Relaxed crystal structures

Fe7Ti5O18 (P1), relaxed in r2SCAN:
{"group": "P1", "cell": {"a": 5.505, "b": 7.456, "c": 8.744, "alpha": 113.31, "beta": 104.92, "gamma": 96.66}, "sites": [["Fe", "1a", 0, 0, 0], ["Fe", "1a", 0.0033, 0.5174, 0.0148], ["Fe", "1a", 0.2584, 0.8887, 0.3351], ["Fe", "1a", 0.3259, 0.8353, 0.6718], ["Fe", "1a", 0.5832, 0.2088, 0.0115], ["Fe", "1a", 0.6523, 0.1737, 0.3395], ["Fe", "1a", 0.9164, 0.5431, 0.6657], ["Ti", "1a", 0.2402, 0.3768, 0.3354], ["Ti", "1a", 0.3363, 0.3415, 0.6775], ["Ti", "1a", 0.59, 0.7171, 0.0073], ["Ti", "1a", 0.6644, 0.6766, 0.3413], ["Ti", "1a", 0.9186, 0.0492, 0.6768], ["O", "1a", -0.003, 0.3209, 0.1161], ["O", "1a", 0.0202, 0.3302, 0.7666], ["O", "1a", 0.0329, 0.3453, 0.4656], ["O", "1a", 0.225, 0.0404, 0.8727], ["O", "1a", 0.2281, 0.0577, 0.5732], ["O", "1a", 0.2456, 0.0804, 0.2299], ["O", "1a", 0.3415, 0.6428, 0.7872], ["O", "1a", 0.3496, 0.6637, 0.4366], ["O", "1a", 0.3786, 0.6852, 0.1415], ["O", "1a", 0.5579, 0.3957, 0.2489], ["O", "1a", 0.5382, 0.3738, 0.5432], ["O", "1a", 0.5749, 0.406, 0.8968], ["O", "1a", 0.6741, 0.9815, 0.4552], ["O", "1a", 0.6861, 0.9973, 0.1054], ["O", "1a", 0.7056, 0.0103, 0.7995], ["O", "1a", 0.8794, 0.7142, 0.2162], ["O", "1a", 0.8966, 0.7119, 0.9127], ["O", "1a", 0.9075, 0.7404, 0.5637]]}
